Relaxed structures from a DFT study of Me-amd adsorbed on Al/Ni-terminated NiAl(110) precovered with 12.8 Al per nm²

They can include metastable forms and reference structures, such as a clean host or a free molecule. Learned potentials proposed many of the starting structures, and made any amorphous part.

A slab (Al44C4H9N2Ni32), relaxed in rev-vdW-DF2 with the first 32 atoms held:
91
Lattice="9.9787 0 0 -3.3262 9.408 0 0 0 27.5" pbc="T T F"
Ni 0 0 6
Al 2.495 0 6
Ni 4.989 0 6
Al 7.484 0 6
Al -0.832 2.352 6
Ni 1.663 2.352 6
Al 4.158 2.352 6
Ni 6.652 2.352 6
Ni -1.663 4.704 6
Al 0.832 4.704 6
Ni 3.326 4.704 6
Al 5.821 4.704 6
Al -2.495 7.056 6
Ni 0 7.056 6
Al 2.495 7.056 6
Ni 4.989 7.056 6
Al 0.832 1.176 8.037
Ni 3.326 1.176 8.037
Al 5.821 1.176 8.037
Ni 8.316 1.176 8.037
Ni 0 3.528 8.037
Al 2.495 3.528 8.037
Ni 4.989 3.528 8.037
Al 7.484 3.528 8.037
Al -0.832 5.88 8.037
Ni 1.663 5.88 8.037
Al 4.158 5.88 8.037
Ni 6.653 5.88 8.037
Ni -1.663 8.232 8.037
Al 0.832 8.232 8.037
Ni 3.326 8.232 8.037
Al 5.821 8.232 8.037
Al 2.488 0.001 10.017
Al 0.82 4.708 10.027
Al 2.487 7.066 10.027
Al 7.481 7.062 10.017
Ni 4.99 0.039 10.065
Al 7.491 0.007 10.052
Ni 9.97 0.006 10.068
Al 9.143 2.342 10.052
Ni 1.683 2.372 10.086
Al 4.176 2.393 10.116
Ni 6.653 2.351 10.092
Ni 3.307 4.718 10.068
Al 5.788 4.673 10.116
Ni 8.279 4.69 10.066
Ni 4.976 7.031 10.086
Ni -0.002 7.057 10.059
Ni 3.256 1.114 12.027
Ni 0.011 3.552 12.024
Ni 1.61 5.918 11.969
Ni 6.688 5.967 12.027
Ni -1.663 8.231 11.985
Ni 3.308 8.213 12.023
Al 0.805 1.201 12.122
Al 5.828 1.171 12.116
Ni 8.345 1.155 12.086
Al 2.529 3.533 12.146
Al 7.491 3.523 12.117
Al 4.164 5.845 12.146
Al -0.829 5.87 12.119
Al 0.841 8.232 12.119
Al 5.788 8.249 12.122
Ni 5.005 3.516 12.586
Al 4.035 1.876 14.117
Al 0.949 4.606 14.094
Al 6.222 4.98 14.118
Al 2.627 6.977 14.094
Al -2.463 7.17 14.075
Al -0.93 9.339 14.074
Al -0.799 2.623 14.155
Al 3.911 9.288 14.156
Al 6.615 2.38 14.636
Al 9.782 0.138 14.668
Al 3.577 4.523 14.683
Al 0.086 6.995 14.709
N 3.928 2.833 15.763
N 5.285 4.758 15.764
C 5.332 3.284 16.082
H 2.019 2.281 16.436
H 5.167 6.74 16.438
C 3.016 2.474 16.861
C 5.32 5.736 16.863
H 3.347 1.56 17.382
H 6.292 5.731 17.383
C 5.816 2.941 17.477
H 5.826 1.848 17.611
H 2.918 3.289 17.597
H 6.848 3.297 17.612
H 4.519 5.556 17.599
H 5.199 3.375 18.283

A slab (Al44C4H9N2Ni32), relaxed in rev-vdW-DF2 with the first 32 atoms held:
91
Lattice="9.9787 0 0 -3.3262 9.408 0 0 0 27.5" pbc="T T F"
Ni 0 0 6
Al 2.495 0 6
Ni 4.989 0 6
Al 7.484 0 6
Al -0.832 2.352 6
Ni 1.663 2.352 6
Al 4.158 2.352 6
Ni 6.652 2.352 6
Ni -1.663 4.704 6
Al 0.832 4.704 6
Ni 3.326 4.704 6
Al 5.821 4.704 6
Al -2.495 7.056 6
Ni 0 7.056 6
Al 2.495 7.056 6
Ni 4.989 7.056 6
Al 0.832 1.176 8.037
Ni 3.326 1.176 8.037
Al 5.821 1.176 8.037
Ni 8.316 1.176 8.037
Ni 0 3.528 8.037
Al 2.495 3.528 8.037
Ni 4.989 3.528 8.037
Al 7.484 3.528 8.037
Al -0.832 5.88 8.037
Ni 1.663 5.88 8.037
Al 4.158 5.88 8.037
Ni 6.653 5.88 8.037
Ni -1.663 8.232 8.037
Al 0.832 8.232 8.037
Ni 3.326 8.232 8.037
Al 5.821 8.232 8.037
Al 4.164 2.351 10.017
Al 0.84 4.694 10.027
Al 5.824 4.698 10.017
Al 2.507 7.052 10.027
Ni -0.001 0.001 10.092
Al 7.489 0.009 10.052
Ni 1.662 2.313 10.066
Ni 6.661 2.346 10.068
Al 9.14 2.344 10.052
Ni -1.65 4.729 10.086
Ni 3.329 4.702 10.059
Ni 0.02 7.042 10.068
Al -2.462 7.087 10.116
Ni 5.026 7.07 10.065
Al -0.85 9.367 10.116
Ni 1.644 9.387 10.086
Ni 3.397 1.238 12.027
Ni 0.019 3.546 12.024
Ni 4.989 3.529 11.985
Ni 1.717 5.842 11.969
Ni 6.618 5.793 12.027
Ni 3.316 8.208 12.024
Al 0.824 1.18 12.117
Al 5.848 1.15 12.123
Ni 8.286 1.196 12.087
Al 2.485 3.527 12.119
Al 7.517 3.511 12.123
Al -0.838 5.914 12.146
Al 4.155 5.889 12.119
Al 0.797 8.226 12.145
Al 5.814 8.237 12.116
Ni -1.679 8.243 12.587
Al 2.619 0.473 14.118
Al 4.256 2.42 14.074
Al 5.79 4.588 14.074
Al 0.701 4.782 14.093
Al 7.077 6.782 14.119
Al 2.377 7.153 14.093
Al -0.585 2.473 14.156
Al 4.127 9.134 14.156
Al -3.287 9.381 14.641
Al 6.849 2.212 14.668
Al 3.242 4.764 14.709
Al -0.254 7.234 14.678
N -1.96 6.999 15.762
N -0.599 8.922 15.763
C -2.003 8.473 16.085
H 4.64 0.058 16.432
H 8.139 5.014 16.43
C -1.988 6.017 16.858
C 0.317 9.274 16.859
H 3.317 0.777 17.387
H 7.022 6.023 17.386
C -2.482 8.811 17.482
H 0.835 0.495 17.619
H -1.182 6.195 17.59
H 0.417 8.454 17.59
H 6.464 8.456 17.619
H -1.865 8.373 18.285

A slab (Al44C4H9N2Ni32), relaxed in rev-vdW-DF2 with the first 32 atoms held:
91
Lattice="9.9787 0 0 -3.3262 9.408 0 0 0 27.5" pbc="T T F"
Ni 0 0 6
Al 2.495 0 6
Ni 4.989 0 6
Al 7.484 0 6
Al -0.832 2.352 6
Ni 1.663 2.352 6
Al 4.158 2.352 6
Ni 6.652 2.352 6
Ni -1.663 4.704 6
Al 0.832 4.704 6
Ni 3.326 4.704 6
Al 5.821 4.704 6
Al -2.495 7.056 6
Ni 0 7.056 6
Al 2.495 7.056 6
Ni 4.989 7.056 6
Al 0.832 1.176 8.037
Ni 3.326 1.176 8.037
Al 5.821 1.176 8.037
Ni 8.316 1.176 8.037
Ni 0 3.528 8.037
Al 2.495 3.528 8.037
Ni 4.989 3.528 8.037
Al 7.484 3.528 8.037
Al -0.832 5.88 8.037
Ni 1.663 5.88 8.037
Al 4.158 5.88 8.037
Ni 6.653 5.88 8.037
Ni -1.663 8.232 8.037
Al 0.832 8.232 8.037
Ni 3.326 8.232 8.037
Al 5.821 8.232 8.037
Al 7.48 0.022 10.049
Al 9.142 2.357 10.034
Al 0.843 4.685 10.024
Ni 0.017 7.037 10.049
Al 2.5 7.04 10.01
Ni 9.961 0.003 10.079
Ni 1.675 2.315 10.057
Al 4.166 2.354 10.051
Ni 6.653 2.369 10.075
Ni -1.661 4.73 10.075
Ni 3.343 4.692 10.068
Al 5.826 4.715 10.059
Al -2.472 7.091 10.124
Ni 5.018 7.076 10.066
Al -0.859 9.364 10.113
Ni 1.631 9.397 10.071
Ni 8.312 1.249 12.044
Ni 0.017 3.526 12.029
Ni 1.71 5.835 11.958
Ni 3.276 8.204 11.971
Al 0.832 1.17 12.092
Ni 3.355 1.2 12.065
Al 5.836 1.167 12.11
Al 2.49 3.518 12.127
Ni 4.995 3.535 12.069
Al 7.503 3.543 12.131
Al -0.823 5.891 12.093
Al 4.163 5.887 12.123
Ni 6.642 5.864 12.106
Al 0.793 8.233 12.115
Al 5.788 8.236 12.127
Ni -1.709 8.213 12.617
Al 4.011 9.244 14.048
Al 4.2 2.349 14.122
Al 0.728 4.734 14.085
Al 2.486 7.115 14.052
Al 2.521 0.407 14.234
Al -0.625 2.478 14.161
Al 5.813 4.651 14.154
Al 7.272 6.742 14.304
Al -0.116 7.205 14.5
Al 6.554 9.358 14.528
Al 6.807 2.27 14.684
Al 3.25 4.728 14.714
N 6.941 7.967 15.826
N -0.608 8.632 15.799
C -1.619 7.558 16.01
H 4.18 0.476 16.641
H 5.003 8.091 16.618
C 6.011 7.81 16.958
C 0.09 9.168 16.98
H -2.007 5.787 17.181
H -0.322 6.303 17.2
C -1.358 6.674 17.214
H 5.964 6.768 17.311
H 2.717 0.291 17.648
H 0.601 8.377 17.551
H 6.289 8.467 17.8
H -1.523 7.192 18.174

A slab (Al44C4H9N2Ni32), relaxed in rev-vdW-DF2 with the first 32 atoms held:
91
Lattice="9.9787 0 0 -3.3262 9.408 0 0 0 27.5" pbc="T T F"
Ni 0 0 6
Al 2.495 0 6
Ni 4.989 0 6
Al 7.484 0 6
Al -0.832 2.352 6
Ni 1.663 2.352 6
Al 4.158 2.352 6
Ni 6.652 2.352 6
Ni -1.663 4.704 6
Al 0.832 4.704 6
Ni 3.326 4.704 6
Al 5.821 4.704 6
Al -2.495 7.056 6
Ni 0 7.056 6
Al 2.495 7.056 6
Ni 4.989 7.056 6
Al 0.832 1.176 8.037
Ni 3.326 1.176 8.037
Al 5.821 1.176 8.037
Ni 8.316 1.176 8.037
Ni 0 3.528 8.037
Al 2.495 3.528 8.037
Ni 4.989 3.528 8.037
Al 7.484 3.528 8.037
Al -0.832 5.88 8.037
Ni 1.663 5.88 8.037
Al 4.158 5.88 8.037
Ni 6.653 5.88 8.037
Ni -1.663 8.232 8.037
Al 0.832 8.232 8.037
Ni 3.326 8.232 8.037
Al 5.821 8.232 8.037
Al 4.164 2.35 10.032
Al 9.14 2.348 10.026
Ni 3.342 4.692 10.047
Al 5.827 4.699 10.019
Ni -0.036 7.087 10.014
Ni 9.969 0.002 10.079
Ni 1.664 2.385 10.08
Ni 6.651 2.351 10.07
Ni -1.646 4.723 10.059
Al 0.856 4.748 10.097
Al 2.463 7.024 10.13
Ni 4.96 7.046 10.075
Al 7.474 7.078 10.068
Al -0.854 9.407 10.064
Ni 1.651 9.381 10.078
Al 4.15 9.4 10.051
Ni 3.347 1.196 12.016
Ni 8.315 1.189 12.02
Ni -0.031 3.485 12.01
Ni 5.022 3.531 11.99
Ni 6.601 5.852 12.015
Al 0.863 1.163 12.122
Al 5.819 1.188 12.13
Al 2.462 3.564 12.136
Al 7.491 3.552 12.141
Al -0.802 5.882 12.054
Al 4.113 5.879 12.118
Al 0.853 8.212 12.107
Al 5.838 8.214 12.124
Ni 3.347 8.265 12.112
Ni -1.654 8.222 12.16
Ni 1.714 5.91 12.857
Al 7.593 0.066 14.094
Al -0.762 2.256 14.116
Al 4.102 2.357 14.069
Al 5.71 4.809 14.119
Al 7.406 6.779 14.122
Al 2.705 0.159 14.159
Al 0.33 4.508 14.206
Al 0.009 7.076 14.448
Al 2.831 7.363 14.356
Al 3.104 4.688 14.633
Al 6.641 2.445 14.69
Al -3.139 9.248 14.692
H 2.09 9.332 16.147
N 2.401 7.258 16.265
N 2.564 4.952 16.479
H 2.531 2.866 16.635
C 2.146 8.55 16.916
C 2.34 6.148 17.026
C 2.414 3.74 17.293
H 1.185 8.555 17.456
H 2.96 8.824 17.609
H 1.417 3.675 17.756
H 3.188 3.674 18.076
C 1.955 6.269 18.476
H 0.862 6.401 18.559
H 2.425 7.143 18.941
H 2.233 5.38 19.048

A slab (Al44C4H9N2Ni32), relaxed in rev-vdW-DF2 with the first 32 atoms held:
91
Lattice="9.9787 0 0 -3.3262 9.408 0 0 0 27.5" pbc="T T F"
Ni 0 0 6
Al 2.495 0 6
Ni 4.989 0 6
Al 7.484 0 6
Al -0.832 2.352 6
Ni 1.663 2.352 6
Al 4.158 2.352 6
Ni 6.652 2.352 6
Ni -1.663 4.704 6
Al 0.832 4.704 6
Ni 3.326 4.704 6
Al 5.821 4.704 6
Al -2.495 7.056 6
Ni 0 7.056 6
Al 2.495 7.056 6
Ni 4.989 7.056 6
Al 0.832 1.176 8.037
Ni 3.326 1.176 8.037
Al 5.821 1.176 8.037
Ni 8.316 1.176 8.037
Ni 0 3.528 8.037
Al 2.495 3.528 8.037
Ni 4.989 3.528 8.037
Al 7.484 3.528 8.037
Al -0.832 5.88 8.037
Ni 1.663 5.88 8.037
Al 4.158 5.88 8.037
Ni 6.653 5.88 8.037
Ni -1.663 8.232 8.037
Al 0.832 8.232 8.037
Ni 3.326 8.232 8.037
Al 5.821 8.232 8.037
Ni 6.692 2.33 10.014
Al 0.825 4.71 10.032
Ni 3.309 4.716 10.049
Al 2.486 7.061 10.019
Al -0.834 9.402 10.026
Ni 5.001 0.024 10.06
Al 7.507 0 10.069
Al 9.152 2.331 10.064
Ni 1.692 2.365 10.079
Al 4.19 2.391 10.097
Al 5.799 4.665 10.13
Ni 8.292 4.684 10.078
Ni 4.988 7.027 10.076
Al 7.477 7.047 10.05
Ni -0.002 7.056 10.069
Ni -3.322 9.401 10.078
Ni 3.294 1.135 12.011
Ni 0.008 3.556 12.016
Ni 1.652 5.912 11.987
Ni -1.652 8.238 12.017
Ni 3.315 8.179 12.013
Al 0.807 1.204 12.122
Al 5.81 1.207 12.057
Al 2.536 3.511 12.135
Al 7.454 3.543 12.107
Al 4.17 5.84 12.121
Al -0.822 5.884 12.129
Ni 6.674 5.914 12.112
Al 0.849 8.248 12.14
Al 5.796 8.246 12.123
Ni 8.3 1.185 12.163
Ni 4.996 3.589 12.859
Al 2.379 0.035 14.115
Al 0.852 4.655 14.068
Al 2.623 6.992 14.114
Al -2.472 7.186 14.09
Al 3.922 9.242 14.122
Al 4.131 1.823 14.21
Al -0.755 2.607 14.162
Al 6.008 5.118 14.354
Al 6.664 2.365 14.452
Al 3.384 4.497 14.63
Al 9.764 0.128 14.693
Al 0.086 7.077 14.69
H 8.101 5.081 16.151
N 6.035 4.722 16.271
N 3.804 4.12 16.486
H 1.851 3.387 16.648
C 7.338 4.913 16.923
C 5.002 4.324 17.036
C 2.704 3.603 17.308
H 7.643 4.023 17.496
H 7.337 5.796 17.585
H 2.976 2.665 17.817
H 2.368 4.341 18.055
C 5.225 4.059 18.501
H 5.683 3.063 18.635
H 5.909 4.795 18.938
H 4.289 4.078 19.065
